Relaxed structures from a DFT study of atomic H adsorbed on bare TiN(100)

They can include metastable forms and reference structures, such as a clean host or a free molecule. Learned potentials proposed many of the starting structures, and made any amorphous part.

A slab (HN52Ti52), relaxed in r2SCAN+rVV10 with the first 52 atoms held:
105
Lattice="10.77 0 0 0 10.77 0 0 0 23" pbc="T T F"
N 0 0 5
Ti 2.071 0.414 5
N 4.142 0.828 5
Ti 6.213 1.243 5
N 8.285 1.657 5
Ti 10.356 2.071 5
N 1.657 2.485 5
Ti 3.728 2.9 5
N 5.799 3.314 5
Ti 7.87 3.728 5
N 9.941 4.142 5
Ti 1.243 4.557 5
N 3.314 4.971 5
Ti 5.385 5.385 5
N 7.456 5.799 5
Ti 9.527 6.213 5
N 0.828 6.628 5
Ti 2.9 7.042 5
N 4.971 7.456 5
Ti 7.042 7.87 5
N 9.113 8.285 5
Ti 0.414 8.699 5
N 2.485 9.113 5
Ti 4.557 9.527 5
N 6.628 9.941 5
Ti 8.699 10.356 5
Ti 0 0 7.112
N 2.071 0.414 7.112
Ti 4.142 0.828 7.112
N 6.213 1.243 7.112
Ti 8.285 1.657 7.112
N 10.356 2.071 7.112
Ti 1.657 2.485 7.112
N 3.728 2.9 7.112
Ti 5.799 3.314 7.112
N 7.87 3.728 7.112
Ti 9.941 4.142 7.112
N 1.243 4.557 7.112
Ti 3.314 4.971 7.112
N 5.385 5.385 7.112
Ti 7.456 5.799 7.112
N 9.527 6.213 7.112
Ti 0.828 6.628 7.112
N 2.9 7.042 7.112
Ti 4.971 7.456 7.112
N 7.042 7.87 7.112
Ti 9.113 8.285 7.112
N 0.414 8.699 7.112
Ti 2.485 9.113 7.112
N 4.557 9.527 7.112
Ti 6.628 9.941 7.112
N 8.699 10.356 7.112
Ti 2.071 0.413 9.224
N 4.143 0.827 9.239
Ti 6.215 1.243 9.224
N 8.286 1.652 9.241
Ti 10.356 2.065 9.221
N 1.655 2.484 9.239
Ti 3.728 2.9 9.223
N 5.801 3.315 9.239
Ti 7.87 3.735 9.221
N 9.94 4.147 9.24
Ti 1.241 4.556 9.224
N 3.313 4.972 9.239
Ti 5.385 5.387 9.224
N 7.457 5.802 9.244
Ti 9.522 6.244 9.226
N 0.826 6.628 9.244
Ti 2.893 7.041 9.221
N 4.976 7.458 9.241
Ti 7.072 7.875 9.226
N 9.113 8.285 9.236
Ti 0.384 8.694 9.226
N 2.48 9.111 9.241
Ti 4.564 9.528 9.221
N 6.63 9.941 9.244
Ti 8.704 10.325 9.226
N -0.001 10.768 9.244
Ti 4.143 0.825 11.231
Ti 8.286 1.662 11.227
Ti 1.653 2.485 11.231
Ti 5.803 3.314 11.231
Ti 9.94 4.138 11.227
Ti 3.314 4.974 11.231
Ti 7.458 5.803 11.239
Ti 0.824 6.63 11.239
Ti 4.966 7.457 11.227
Ti 2.49 9.112 11.227
Ti 6.632 9.939 11.239
Ti 10.768 10.766 11.239
N 2.073 0.413 11.379
N 6.214 1.245 11.379
N 10.356 2.07 11.38
N 3.728 2.9 11.381
N 7.87 3.729 11.38
N 1.242 4.554 11.379
N 5.383 5.386 11.38
N 9.53 6.202 11.357
N 2.898 7.042 11.38
N 7.031 7.868 11.357
N 0.425 8.702 11.356
N 4.558 9.527 11.38
N 8.696 10.367 11.356
Ti 9.113 8.284 11.459
H 9.113 8.285 13.22

A slab (HN52Ti52), relaxed in rev-vdW-DF2 with the first 52 atoms held:
105
Lattice="10.7851 0 0 0 10.7851 0 0 0 23.0322" pbc="T T F"
N 0 0 5.007
Ti 2.074 0.415 5.007
N 4.148 0.829 5.007
Ti 6.222 1.245 5.007
N 8.297 1.659 5.007
Ti 10.37 2.074 5.007
N 1.659 2.489 5.007
Ti 3.733 2.904 5.007
N 5.807 3.319 5.007
Ti 7.881 3.733 5.007
N 9.955 4.148 5.007
Ti 1.245 4.563 5.007
N 3.319 4.978 5.007
Ti 5.393 5.393 5.007
N 7.466 5.807 5.007
Ti 9.54 6.222 5.007
N 0.829 6.637 5.007
Ti 2.904 7.052 5.007
N 4.978 7.466 5.007
Ti 7.052 7.881 5.007
N 9.126 8.297 5.007
Ti 0.415 8.711 5.007
N 2.489 9.126 5.007
Ti 4.563 9.54 5.007
N 6.637 9.955 5.007
Ti 8.711 10.37 5.007
Ti 0 0 7.122
N 2.074 0.415 7.122
Ti 4.148 0.829 7.122
N 6.222 1.245 7.122
Ti 8.297 1.659 7.122
N 10.37 2.074 7.122
Ti 1.659 2.489 7.122
N 3.733 2.904 7.122
Ti 5.807 3.319 7.122
N 7.881 3.733 7.122
Ti 9.955 4.148 7.122
N 1.245 4.563 7.122
Ti 3.319 4.978 7.122
N 5.393 5.393 7.122
Ti 7.466 5.807 7.122
N 9.54 6.222 7.122
Ti 0.829 6.637 7.122
N 2.904 7.052 7.122
Ti 4.978 7.466 7.122
N 7.052 7.881 7.122
Ti 9.126 8.297 7.122
N 0.415 8.711 7.122
Ti 2.489 9.126 7.122
N 4.563 9.54 7.122
Ti 6.637 9.955 7.122
N 8.711 10.37 7.122
Ti 2.074 0.413 9.232
Ti 6.223 1.245 9.232
Ti 10.371 2.068 9.23
Ti 3.733 2.904 9.232
Ti 7.881 3.74 9.23
Ti 1.243 4.563 9.232
Ti 5.392 5.394 9.232
Ti 9.535 6.252 9.236
Ti 2.898 7.051 9.23
Ti 7.082 7.887 9.236
N 9.126 8.296 9.248
Ti 0.384 8.706 9.236
Ti 4.569 9.541 9.229
Ti 8.716 10.34 9.236
N 4.149 0.828 9.252
N 8.298 1.654 9.254
N 1.658 2.488 9.253
N 5.809 3.319 9.253
N 9.954 4.153 9.253
N 3.318 4.979 9.253
N 7.467 5.81 9.257
N 0.827 6.638 9.257
N 4.983 7.468 9.253
N 2.484 9.124 9.254
N 6.64 9.955 9.257
N -0.001 10.783 9.258
Ti 4.148 0.827 11.246
Ti 8.297 1.664 11.241
Ti 1.656 2.489 11.246
Ti 5.811 3.319 11.246
Ti 9.954 4.144 11.241
Ti 3.319 4.981 11.246
Ti 4.974 7.468 11.241
Ti 2.493 9.125 11.241
Ti 7.468 5.811 11.254
Ti 0.826 6.639 11.254
Ti 6.641 9.954 11.254
Ti 10.783 10.781 11.254
N 2.076 0.414 11.394
N 6.223 1.246 11.394
N 10.37 2.073 11.394
N 3.733 2.904 11.395
N 7.881 3.735 11.394
N 1.244 4.561 11.394
N 5.391 5.393 11.394
N 9.544 6.211 11.373
N 2.902 7.052 11.394
N 7.04 7.879 11.373
N 0.426 8.714 11.373
N 4.564 9.54 11.394
N 8.708 10.382 11.373
Ti 9.126 8.296 11.459
H 9.126 8.296 13.232

A slab (HN52Ti52), relaxed in vdW-DF2 with the first 52 atoms held:
105
Lattice="11.0371 0 0 0 11.0371 0 0 0 23.5704" pbc="T T F"
N 0 0 5.124
Ti 2.122 0.424 5.124
N 4.245 0.849 5.124
Ti 6.367 1.274 5.124
N 8.491 1.698 5.124
Ti 10.613 2.122 5.124
N 1.698 2.547 5.124
Ti 3.821 2.972 5.124
N 5.943 3.396 5.124
Ti 8.065 3.821 5.124
N 10.188 4.245 5.124
Ti 1.274 4.67 5.124
N 3.396 5.094 5.124
Ti 5.519 5.519 5.124
N 7.641 5.943 5.124
Ti 9.763 6.367 5.124
N 0.849 6.792 5.124
Ti 2.972 7.217 5.124
N 5.094 7.641 5.124
Ti 7.217 8.065 5.124
N 9.339 8.491 5.124
Ti 0.424 8.915 5.124
N 2.547 9.339 5.124
Ti 4.67 9.763 5.124
N 6.792 10.188 5.124
Ti 8.915 10.613 5.124
Ti 0 0 7.288
N 2.122 0.424 7.288
Ti 4.245 0.849 7.288
N 6.367 1.274 7.288
Ti 8.491 1.698 7.288
N 10.613 2.122 7.288
Ti 1.698 2.547 7.288
N 3.821 2.972 7.288
Ti 5.943 3.396 7.288
N 8.065 3.821 7.288
Ti 10.188 4.245 7.288
N 1.274 4.67 7.288
Ti 3.396 5.094 7.288
N 5.519 5.519 7.288
Ti 7.641 5.943 7.288
N 9.763 6.367 7.288
Ti 0.849 6.792 7.288
N 2.972 7.217 7.288
Ti 5.094 7.641 7.288
N 7.217 8.065 7.288
Ti 9.339 8.491 7.288
N 0.424 8.915 7.288
Ti 2.547 9.339 7.288
N 4.67 9.763 7.288
Ti 6.792 10.188 7.288
N 8.915 10.613 7.288
Ti 10.613 2.114 9.448
Ti 8.065 3.829 9.448
Ti 2.963 7.216 9.448
Ti 4.679 9.764 9.448
Ti 2.123 0.422 9.451
N 4.247 0.847 9.48
Ti 6.369 1.274 9.451
N 8.492 1.693 9.482
N 1.696 2.546 9.48
Ti 3.821 2.972 9.451
N 5.945 3.398 9.48
N 10.186 4.25 9.482
Ti 1.271 4.669 9.451
N 3.395 5.096 9.48
Ti 5.518 5.521 9.451
N 7.642 5.946 9.484
Ti 9.757 6.409 9.457
N 0.846 6.793 9.484
N 5.099 7.643 9.482
Ti 7.258 8.072 9.457
N 9.339 8.49 9.459
Ti 0.383 8.908 9.457
N 2.542 9.337 9.482
N 6.795 10.187 9.484
Ti 8.921 10.571 9.457
N -0.001 11.034 9.484
Ti 4.245 0.846 11.516
Ti 8.491 1.705 11.511
Ti 1.694 2.547 11.516
Ti 5.947 3.396 11.516
Ti 10.187 4.238 11.511
Ti 3.396 5.098 11.516
Ti 7.643 5.947 11.522
Ti 0.845 6.794 11.522
Ti 5.087 7.642 11.511
Ti 2.554 9.338 11.511
Ti 6.797 10.186 11.522
Ti 11.035 11.033 11.522
N 2.124 0.423 11.649
N 6.369 1.276 11.649
N 3.821 2.972 11.65
N 1.272 4.668 11.649
N 5.517 5.52 11.65
N 9.766 6.361 11.634
N 7.21 8.063 11.634
N 0.431 8.917 11.634
N 8.912 10.619 11.634
N 10.612 2.122 11.65
N 8.066 3.821 11.65
N 2.971 7.217 11.65
N 4.67 9.763 11.65
Ti 9.339 8.49 11.798
H 9.339 8.49 13.559

A slab (HN52Ti52), relaxed in RPBE with the first 52 atoms held:
105
Lattice="10.896 0 0 0 10.896 0 0 0 23.2691" pbc="T T F"
N 0 0 5.058
Ti 2.095 0.419 5.058
N 4.191 0.838 5.058
Ti 6.286 1.258 5.058
N 8.382 1.676 5.058
Ti 10.477 2.095 5.058
N 1.676 2.514 5.058
Ti 3.772 2.934 5.058
N 5.867 3.353 5.058
Ti 7.962 3.772 5.058
N 10.057 4.191 5.058
Ti 1.258 4.61 5.058
N 3.353 5.029 5.058
Ti 5.448 5.448 5.058
N 7.543 5.867 5.058
Ti 9.639 6.286 5.058
N 0.838 6.706 5.058
Ti 2.934 7.124 5.058
N 5.029 7.543 5.058
Ti 7.124 7.962 5.058
N 9.22 8.382 5.058
Ti 0.419 8.801 5.058
N 2.514 9.22 5.058
Ti 4.61 9.639 5.058
N 6.706 10.057 5.058
Ti 8.801 10.477 5.058
Ti 0 0 7.195
N 2.095 0.419 7.195
Ti 4.191 0.838 7.195
N 6.286 1.258 7.195
Ti 8.382 1.676 7.195
N 10.477 2.095 7.195
Ti 1.676 2.514 7.195
N 3.772 2.934 7.195
Ti 5.867 3.353 7.195
N 7.962 3.772 7.195
Ti 10.057 4.191 7.195
N 1.258 4.61 7.195
Ti 3.353 5.029 7.195
N 5.448 5.448 7.195
Ti 7.543 5.867 7.195
N 9.639 6.286 7.195
Ti 0.838 6.706 7.195
N 2.934 7.124 7.195
Ti 5.029 7.543 7.195
N 7.124 7.962 7.195
Ti 9.22 8.382 7.195
N 0.419 8.801 7.195
Ti 2.514 9.22 7.195
N 4.61 9.639 7.195
Ti 6.706 10.057 7.195
N 8.801 10.477 7.195
Ti 2.096 0.417 9.331
N 4.192 0.837 9.345
Ti 6.288 1.258 9.331
N 8.383 1.671 9.347
Ti 10.477 2.088 9.329
N 1.675 2.513 9.345
Ti 3.772 2.933 9.331
N 5.869 3.354 9.345
Ti 7.962 3.779 9.329
N 10.056 4.196 9.346
Ti 1.255 4.61 9.331
N 3.352 5.031 9.345
Ti 5.448 5.45 9.332
Ti 9.633 6.32 9.336
Ti 2.926 7.124 9.329
N 5.034 7.545 9.347
Ti 7.159 7.968 9.336
N 9.22 8.382 9.342
Ti 0.385 8.795 9.336
N 2.509 9.218 9.347
Ti 4.617 9.639 9.328
Ti 8.806 10.443 9.336
N 7.544 5.87 9.351
N 0.835 6.706 9.351
N 6.708 10.057 9.351
N -0.001 10.893 9.351
Ti 8.383 1.681 11.348
Ti 10.056 4.186 11.348
Ti 5.024 7.545 11.348
Ti 2.519 9.218 11.348
Ti 4.191 0.834 11.352
Ti 1.672 2.515 11.352
Ti 5.871 3.353 11.352
Ti 3.353 5.033 11.352
Ti 7.544 5.87 11.361
Ti 0.835 6.706 11.361
Ti 6.708 10.057 11.361
Ti 10.895 10.893 11.361
N 2.098 0.418 11.518
N 6.287 1.26 11.518
N 10.477 2.094 11.518
N 3.772 2.933 11.519
N 7.962 3.773 11.518
N 1.256 4.607 11.518
N 5.446 5.449 11.518
N 9.642 6.272 11.497
N 2.932 7.124 11.518
N 7.11 7.959 11.497
N 0.433 8.804 11.497
N 4.611 9.639 11.518
N 8.797 10.491 11.497
Ti 9.22 8.381 11.589
H 9.219 8.382 13.366
